Relaxed structures: P63mc PbI2(0001) [4H polytype] on R-3m RbSmO2(10-14)

6 cells of PbI2(0001) on 4 of RbSmO2(10-14), with [1-100] along [20-2-1]; the film is strained by +4.2% and −2.7% in the plane and −0.8% along its normal. The learned potential PET-MAD placed the film on the substrate, for up to three pairs of terminations. DFT then relaxed up to 6 Å on each side of the interface, with the rest of the substrate held and the rest of the film rigid, and the same atoms of each slab alone.

The interface (48 I, 56 O, 24 Pb, 28 Rb and 28 Sm atoms), relaxed in r2SCAN+rVV10:
184
Lattice="0 7.7012 0 -14.2881 0 0 0 0 57.6" pbc="T T F"
Rb -14.279 5.52 6.873
Rb -10.707 5.52 6.873
Rb -7.135 5.52 6.873
Rb -3.563 5.52 6.873
O -12.505 0.279 7.125
O -8.933 0.279 7.125
O -5.361 0.279 7.125
O -1.789 0.279 7.125
Sm -10.719 1.642 7.365
Sm -7.147 1.642 7.365
Sm -3.575 1.642 7.365
Sm -0.003 1.642 7.365
O -12.502 3.217 7.47
O -8.93 3.217 7.47
O -5.358 3.217 7.47
O -1.786 3.217 7.47
O -10.716 1.851 9.521
O -7.144 1.851 9.521
O -3.572 1.851 9.521
O 0 1.851 9.521
Sm -12.504 3.369 9.729
Sm -8.932 3.369 9.729
Sm -5.36 3.369 9.729
Sm -1.788 3.369 9.729
Rb -12.498 7.115 9.742
Rb -8.926 7.115 9.742
Rb -5.354 7.115 9.742
Rb -1.782 7.115 9.742
O -10.717 4.831 10.013
O -7.145 4.831 10.013
O -3.573 4.831 10.013
O -0.001 4.831 10.013
O -12.502 3.377 12.044
O -8.93 3.377 12.044
O -5.358 3.377 12.044
O -1.786 3.377 12.044
Rb -10.716 1.074 12.283
Rb -7.144 1.074 12.283
Rb -3.572 1.074 12.283
Rb 0 1.074 12.283
Sm -10.716 4.925 12.283
Sm -7.144 4.925 12.283
Sm -3.572 4.925 12.283
Sm 0 4.925 12.283
O -12.502 6.472 12.523
O -8.93 6.472 12.523
O -5.358 6.472 12.523
O -1.786 6.472 12.523
O -10.716 5.033 14.656
O -7.144 5.033 14.656
O -3.572 5.033 14.656
O 0 5.033 14.656
Rb -12.502 2.731 14.896
Rb -8.93 2.731 14.896
Rb -5.358 2.731 14.896
Rb -1.786 2.731 14.896
Sm -12.502 6.581 14.896
Sm -8.93 6.581 14.896
Sm -5.358 6.581 14.896
Sm -1.786 6.581 14.896
O -10.716 0.428 15.135
O -7.144 0.428 15.135
O -3.572 0.428 15.135
O 0 0.428 15.135
O -12.502 6.69 17.269
O -8.93 6.69 17.269
O -5.358 6.69 17.269
O -1.786 6.69 17.269
Sm -10.716 0.537 17.508
Sm -7.144 0.537 17.508
Sm -3.572 0.537 17.508
Sm 0 0.537 17.508
Rb -10.716 4.387 17.508
Rb -7.144 4.387 17.508
Rb -3.572 4.387 17.508
Rb 0 4.387 17.508
O -12.502 2.085 17.748
O -8.93 2.085 17.748
O -5.358 2.085 17.748
O -1.786 2.085 17.748
O -10.721 0.64 19.883
O -7.143 0.635 19.882
O -3.567 0.643 19.884
O -0.001 0.648 19.883
Sm -8.929 2.134 20.143
Sm -5.359 2.138 20.14
Sm -12.501 2.152 20.131
Sm -1.786 2.157 20.127
Rb -12.494 6.075 20.108
Rb -8.925 6.066 20.123
Rb -5.366 6.068 20.119
Rb -1.79 6.077 20.104
O -10.712 3.729 20.374
O -7.145 3.719 20.38
O -3.576 3.737 20.369
O 0.001 3.749 20.36
O -1.776 2.326 22.445
O -12.519 2.32 22.451
O -8.938 2.296 22.469
O -5.343 2.302 22.465
Sm -10.718 3.9 22.606
Sm -7.143 3.881 22.614
Sm -3.57 3.914 22.6
Sm 0 3.935 22.589
O -8.923 5.33 22.813
O -5.371 5.335 22.811
O -12.489 5.35 22.805
O -1.794 5.356 22.805
Rb -3.548 0.054 22.93
Rb -0.007 0.083 22.902
Rb -10.738 0.032 22.957
Rb -7.138 0.002 23.009
I -2.203 2.25 25.939
I -11.675 2.263 25.968
I -6.95 2.284 26.02
I -14.07 6.012 26.046
I -9.291 6.082 26.018
I -4.611 6.062 26.029
Pb -14.096 1.011 27.85
Pb -9.337 1.012 27.867
Pb -4.539 1.013 27.863
Pb -11.67 4.887 27.901
Pb -2.205 4.882 27.865
Pb -6.954 4.9 27.967
I -14.089 3.642 29.709
I -11.744 7.539 29.725
I -2.154 7.527 29.717
I -6.931 7.558 29.749
I -9.328 3.662 29.778
I -4.555 3.657 29.756
I -11.706 2.541 33.023
I -6.943 2.541 33.023
I -2.18 2.541 33.023
I -14.087 6.391 33.023
I -9.324 6.391 33.023
I -4.562 6.391 33.023
Pb -14.086 3.762 34.885
Pb -9.324 3.762 34.885
Pb -4.561 3.762 34.885
Pb -11.705 7.613 34.885
Pb -6.942 7.613 34.885
Pb -2.179 7.613 34.885
I -14.085 1.144 36.743
I -9.322 1.144 36.743
I -4.559 1.144 36.743
I -11.703 4.995 36.743
I -6.941 4.995 36.743
I -2.178 4.995 36.743
I -11.698 2.387 40.026
I -6.935 2.387 40.026
I -2.173 2.387 40.026
I -14.079 6.237 40.026
I -9.317 6.237 40.026
I -4.554 6.237 40.026
Pb -14.078 1.169 41.887
Pb -9.316 1.169 41.887
Pb -4.553 1.169 41.887
Pb -11.697 5.02 41.887
Pb -6.934 5.02 41.887
Pb -2.171 5.02 41.887
I -14.077 3.793 43.749
I -9.314 3.793 43.749
I -4.551 3.793 43.749
I -11.695 7.643 43.749
I -6.933 7.643 43.749
I -2.17 7.643 43.749
I -11.697 2.675 47.044
I -6.935 2.675 47.044
I -2.172 2.675 47.044
I -14.079 6.526 47.044
I -9.316 6.526 47.044
I -4.553 6.526 47.044
Pb -11.695 0.034 48.9
Pb -6.932 0.034 48.9
Pb -2.17 0.034 48.9
Pb -14.076 3.884 48.9
Pb -9.314 3.884 48.9
Pb -4.551 3.884 48.9
I -14.079 1.248 50.765
I -9.316 1.248 50.765
I -4.554 1.248 50.765
I -11.698 5.099 50.765
I -6.935 5.099 50.765
I -2.172 5.099 50.765

The strained slab of P63mc PbI2(0001) [4H polytype] alone (48 I and 24 Pb atoms), relaxed in r2SCAN+rVV10:
72
Lattice="0 7.7012 0 -14.2881 0 0 0 0 38.4" pbc="T T F"
I -11.709 2.228 6.819
I -6.949 2.228 6.817
I -2.187 2.227 6.819
I -14.093 6.077 6.816
I -9.33 6.076 6.82
I -4.567 6.079 6.82
Pb -14.09 1.013 8.683
Pb -9.327 1.013 8.683
Pb -4.566 1.013 8.683
Pb -11.71 4.862 8.686
Pb -6.946 4.861 8.686
Pb -2.183 4.863 8.686
I -14.094 3.653 10.539
I -9.331 3.652 10.541
I -4.567 3.652 10.54
I -11.711 7.507 10.539
I -6.949 7.507 10.539
I -2.187 7.508 10.54
I -11.711 2.546 13.841
I -6.949 2.546 13.841
I -2.186 2.546 13.841
I -14.093 6.397 13.841
I -9.33 6.397 13.841
I -4.567 6.397 13.841
Pb -14.092 3.768 15.703
Pb -9.329 3.768 15.703
Pb -4.566 3.768 15.703
Pb -11.71 7.618 15.703
Pb -6.948 7.618 15.703
Pb -2.185 7.618 15.703
I -14.09 1.15 17.562
I -9.328 1.15 17.562
I -4.565 1.15 17.562
I -11.709 5 17.562
I -6.946 5 17.562
I -2.183 5 17.562
I -11.704 2.392 20.845
I -6.941 2.392 20.845
I -2.178 2.392 20.845
I -14.085 6.243 20.845
I -9.322 6.243 20.845
I -4.56 6.243 20.845
Pb -14.084 1.175 22.705
Pb -9.321 1.175 22.705
Pb -4.558 1.175 22.705
Pb -11.703 5.025 22.705
Pb -6.94 5.025 22.705
Pb -2.177 5.025 22.705
I -14.082 3.798 24.567
I -9.32 3.798 24.567
I -4.557 3.798 24.567
I -11.701 7.649 24.567
I -6.938 7.649 24.567
I -2.176 7.649 24.567
I -11.703 2.681 27.863
I -6.94 2.681 27.863
I -2.178 2.681 27.863
I -14.084 6.531 27.863
I -9.322 6.531 27.863
I -4.559 6.531 27.863
Pb -11.7 0.04 29.718
Pb -6.938 0.04 29.718
Pb -2.175 0.04 29.718
Pb -14.082 3.89 29.718
Pb -9.319 3.89 29.718
Pb -4.556 3.89 29.718
I -14.085 1.254 31.584
I -9.322 1.254 31.584
I -4.559 1.254 31.584
I -11.703 5.104 31.584
I -6.941 5.104 31.584
I -2.178 5.104 31.584
